Relaxed structures: Fm-3m TiC(100) on Pmn21 Te2SO7(010)

9 cells of TiC(100) on 2 of Te2SO7(010), with [01-1] along [100]; the film is strained by +0.2% and −3.8% in the plane and +1.0% along its normal. The learned potential PET-MAD placed the film on the substrate, for up to three pairs of terminations. DFT then relaxed up to 6 Å on each side of the interface, with the rest of the substrate held and the rest of the film rigid, and the same atoms of each slab alone.

The interface (54 C, 84 O, 12 S, 24 Te and 54 Ti atoms), relaxed in r2SCAN+rVV10:
228
Lattice="0 8.8242 0 -9.1958 0 0 0 0 50.4" pbc="T T F"
O -8.877 4.415 7.221
O -4.279 4.415 7.221
S -4.868 4.416 8.509
S -0.27 4.416 8.509
O -5.733 3.195 8.724
O -1.135 3.195 8.724
O -5.73 5.638 8.726
O -1.132 5.638 8.726
O -8.465 4.413 9.639
O -3.867 4.413 9.639
Te -6.893 2.673 10.492
Te -2.295 2.673 10.492
Te -6.9 6.148 10.5
Te -2.302 6.148 10.5
O -5.221 1.97 11.107
O -0.623 1.97 11.107
O -5.231 6.855 11.114
O -0.633 6.855 11.114
O -6.379 4.411 11.162
O -1.781 4.411 11.162
O -7.51 2.403 12.415
O -2.912 2.403 12.415
O -7.518 6.41 12.422
O -2.92 6.41 12.422
O -8.683 8.822 12.452
O -4.085 8.822 12.452
Te -4.602 1.777 13.022
Te -0.004 1.777 13.022
Te -4.606 7.047 13.027
Te -0.009 7.047 13.027
O -9.06 4.412 14.019
O -4.462 4.412 14.019
O -6.175 0 14.149
O -1.577 0 14.149
O -8.094 1.22 14.939
O -3.496 1.22 14.939
O -8.094 7.604 14.939
O -3.496 7.604 14.939
S -7.258 0 15.144
S -2.66 0 15.144
S -4.959 4.412 15.39
S -0.361 4.412 15.39
O -5.795 3.192 15.595
O -1.197 3.192 15.595
O -5.795 5.632 15.595
O -1.197 5.632 15.595
O -8.473 4.412 16.386
O -3.876 4.412 16.386
O -6.761 0 16.515
O -2.163 0 16.515
Te -6.914 2.643 17.493
Te -2.316 2.643 17.493
Te -6.914 6.181 17.493
Te -2.316 6.181 17.493
O -5.194 2.091 18.078
O -0.596 2.091 18.078
O -6.479 4.412 18.102
O -1.881 4.412 18.102
O -5.194 6.733 18.078
O -0.596 6.733 18.078
O -8.778 0 19.363
O -4.18 0 19.363
O -7.493 2.321 19.387
O -2.895 2.321 19.387
O -7.493 6.503 19.387
O -2.895 6.503 19.387
Te -4.615 1.769 19.972
Te -0.017 1.769 19.972
Te -4.615 7.055 19.972
Te -0.017 7.055 19.972
O -9.06 4.412 20.95
O -4.462 4.412 20.95
O -6.175 0 21.079
O -1.577 0 21.079
O -8.094 1.22 21.87
O -3.496 1.22 21.87
O -8.094 7.604 21.87
O -3.496 7.604 21.87
S -7.258 0 22.075
S -2.66 0 22.075
S -4.959 4.412 22.32
S -0.361 4.412 22.32
O -5.795 3.192 22.526
O -1.197 3.192 22.526
O -5.795 5.632 22.526
O -1.197 5.632 22.526
O -8.473 4.412 23.316
O -3.876 4.412 23.316
O -2.166 0 23.45
O -6.751 8.822 23.446
Te -6.916 2.638 24.44
Te -2.324 2.645 24.403
Te -6.918 6.18 24.442
Te -2.325 6.174 24.404
O -0.631 2.007 24.978
O -6.407 4.41 25.009
O -1.806 4.41 24.994
O -0.632 6.812 24.977
O -5.221 2.034 25.073
O -5.223 6.785 25.075
O -8.667 8.819 26.224
O -7.553 2.446 26.324
O -2.919 2.448 26.327
O -7.557 6.368 26.324
O -2.925 6.367 26.327
O -4.104 8.819 26.304
Te -0.042 1.724 26.879
Te -4.577 1.753 26.948
Te -4.581 7.063 26.95
Te -0.045 7.091 26.88
O -1.608 8.822 27.548
O -6.218 8.821 27.797
O -8.114 1.218 28.671
O -8.114 7.602 28.669
O -3.295 1.214 28.765
O -3.295 7.606 28.765
S -2.429 8.822 28.831
S -7.264 8.822 28.863
O -1.54 0.001 29.951
O -6.682 0 30.167
Ti -7.247 0.002 32.332
Ti -1.144 0.001 32.306
C -8.787 1.476 32.285
C -5.707 1.488 32.345
C -2.669 1.481 32.325
C -8.787 4.413 32.297
C -5.724 4.413 32.294
C -2.653 4.413 32.295
C -5.706 7.339 32.346
C -2.669 7.346 32.325
C -8.787 7.351 32.285
Ti -4.194 0.002 32.436
Ti -7.255 2.946 32.409
Ti -4.191 2.942 32.413
Ti -1.127 2.946 32.406
Ti -7.255 5.881 32.409
Ti -4.191 5.885 32.413
Ti -1.127 5.881 32.406
C -7.26 0.001 34.497
C -4.19 0.002 34.51
C -1.123 0.001 34.487
Ti -8.79 1.462 34.504
Ti -5.73 1.47 34.523
Ti -2.649 1.468 34.52
C -7.257 2.943 34.5
C -4.189 2.948 34.508
C -1.124 2.942 34.497
Ti -8.788 4.414 34.526
Ti -5.722 4.414 34.532
Ti -2.659 4.414 34.529
C -7.257 5.884 34.5
C -4.189 5.879 34.508
C -1.124 5.885 34.497
Ti -8.79 7.366 34.505
Ti -5.73 7.357 34.523
Ti -2.649 7.359 34.52
Ti -7.258 0.002 36.683
Ti -4.19 0.002 36.69
Ti -1.123 0.002 36.683
C -8.789 1.472 36.676
C -5.723 1.473 36.682
C -2.656 1.472 36.68
Ti -7.258 2.942 36.688
Ti -4.19 2.941 36.687
Ti -1.124 2.942 36.688
C -8.788 4.414 36.677
C -5.724 4.414 36.679
C -2.655 4.414 36.679
Ti -7.258 5.886 36.688
Ti -4.19 5.887 36.687
Ti -1.124 5.886 36.688
C -8.789 7.355 36.676
C -5.723 7.355 36.682
C -2.657 7.355 36.68
C -7.255 0 38.87
C -4.19 0 38.87
C -1.125 0 38.87
Ti -8.788 1.474 38.859
Ti -5.723 1.474 38.859
Ti -2.657 1.474 38.859
C -7.255 2.942 38.87
C -4.19 2.942 38.87
C -1.125 2.942 38.87
Ti -8.788 4.415 38.859
Ti -5.723 4.415 38.859
Ti -2.657 4.415 38.859
C -7.255 5.883 38.87
C -4.19 5.883 38.87
C -1.125 5.883 38.87
Ti -8.788 7.356 38.859
Ti -5.723 7.356 38.859
Ti -2.657 7.356 38.859
Ti -7.256 0.003 41.019
Ti -4.19 0.003 41.019
Ti -1.125 0.003 41.019
C -8.789 1.471 41.041
C -5.723 1.471 41.041
C -2.658 1.471 41.041
Ti -7.256 2.944 41.019
Ti -4.19 2.944 41.019
Ti -1.125 2.944 41.019
C -8.789 4.413 41.041
C -5.723 4.413 41.041
C -2.658 4.413 41.041
Ti -7.256 5.886 41.019
Ti -4.19 5.886 41.019
Ti -1.125 5.886 41.019
C -8.789 7.354 41.041
C -5.723 7.354 41.041
C -2.658 7.354 41.041
Ti -8.788 1.472 43.129
Ti -5.723 1.472 43.129
Ti -2.658 1.472 43.129
Ti -8.788 4.414 43.129
Ti -5.723 4.414 43.129
Ti -2.658 4.414 43.129
Ti -8.788 7.355 43.129
Ti -5.723 7.355 43.129
Ti -2.658 7.355 43.129
C -7.255 0.002 43.238
C -4.19 0.002 43.238
C -1.125 0.002 43.238
C -7.255 2.943 43.238
C -4.19 2.943 43.238
C -1.125 2.943 43.238
C -7.255 5.884 43.238
C -4.19 5.884 43.238
C -1.125 5.884 43.238

The strained slab of Fm-3m TiC(100) alone (54 C and 54 Ti atoms), relaxed in r2SCAN+rVV10:
108
Lattice="0 8.8242 0 -9.1958 0 0 0 0 24" pbc="T T F"
C -8.785 1.472 6.528
C -5.72 1.472 6.528
C -2.655 1.472 6.528
C -8.785 4.413 6.528
C -5.72 4.413 6.528
C -2.655 4.414 6.528
C -8.785 7.355 6.528
C -5.72 7.355 6.528
C -2.655 7.355 6.528
Ti -7.252 0.002 6.626
Ti -4.187 0.002 6.626
Ti -1.122 0.002 6.626
Ti -7.252 2.943 6.626
Ti -4.187 2.943 6.626
Ti -1.122 2.943 6.626
Ti -7.252 5.885 6.626
Ti -4.187 5.885 6.626
Ti -1.122 5.885 6.626
C -7.253 0.002 8.725
C -4.187 0.002 8.725
C -1.122 0.002 8.725
Ti -8.785 1.472 8.749
Ti -5.72 1.472 8.749
Ti -2.655 1.472 8.749
C -7.253 2.943 8.725
C -4.187 2.943 8.725
C -1.122 2.943 8.725
Ti -8.785 4.414 8.749
Ti -5.72 4.414 8.749
Ti -2.655 4.414 8.749
C -7.253 5.884 8.725
C -4.187 5.884 8.725
C -1.122 5.884 8.725
Ti -8.785 7.355 8.749
Ti -5.72 7.355 8.749
Ti -2.655 7.355 8.749
Ti -7.252 0.001 10.915
Ti -4.187 0.002 10.915
Ti -1.122 0.001 10.915
C -8.785 1.472 10.904
C -5.72 1.472 10.904
C -2.655 1.472 10.904
Ti -7.252 2.943 10.915
Ti -4.187 2.943 10.915
Ti -1.122 2.943 10.915
C -8.785 4.413 10.904
C -5.72 4.414 10.904
C -2.655 4.414 10.904
Ti -7.252 5.884 10.915
Ti -4.187 5.884 10.915
Ti -1.122 5.884 10.915
C -8.785 7.355 10.904
C -5.72 7.355 10.904
C -2.655 7.355 10.904
C -7.252 0 13.095
C -4.187 0 13.095
C -1.122 0 13.095
Ti -8.785 1.473 13.084
Ti -5.72 1.473 13.084
Ti -2.655 1.473 13.084
C -7.252 2.941 13.095
C -4.187 2.941 13.095
C -1.122 2.941 13.095
Ti -8.785 4.415 13.084
Ti -5.72 4.415 13.084
Ti -2.655 4.415 13.084
C -7.252 5.883 13.095
C -4.187 5.883 13.095
C -1.122 5.883 13.095
Ti -8.785 7.356 13.084
Ti -5.72 7.356 13.084
Ti -2.655 7.356 13.084
Ti -7.253 0.003 15.244
Ti -4.187 0.003 15.244
Ti -1.122 0.003 15.244
Ti -7.253 2.944 15.244
Ti -4.187 2.944 15.244
Ti -1.122 2.944 15.244
Ti -7.253 5.885 15.244
Ti -4.187 5.885 15.244
Ti -1.122 5.885 15.244
C -8.786 1.471 15.265
C -5.721 1.471 15.265
C -2.655 1.471 15.265
C -8.786 4.412 15.265
C -5.721 4.412 15.265
C -2.655 4.412 15.265
C -8.786 7.354 15.265
C -5.721 7.354 15.265
C -2.655 7.354 15.265
Ti -8.785 1.472 17.354
Ti -5.72 1.472 17.354
Ti -2.655 1.472 17.354
Ti -8.785 4.414 17.354
Ti -5.72 4.414 17.354
Ti -2.655 4.414 17.354
Ti -8.785 7.355 17.354
Ti -5.72 7.355 17.354
Ti -2.655 7.355 17.354
C -7.252 0.001 17.463
C -4.187 0.001 17.463
C -1.122 0.001 17.463
C -7.252 2.943 17.463
C -4.187 2.943 17.463
C -1.122 2.943 17.463
C -7.252 5.884 17.463
C -4.187 5.884 17.463
C -1.122 5.884 17.463
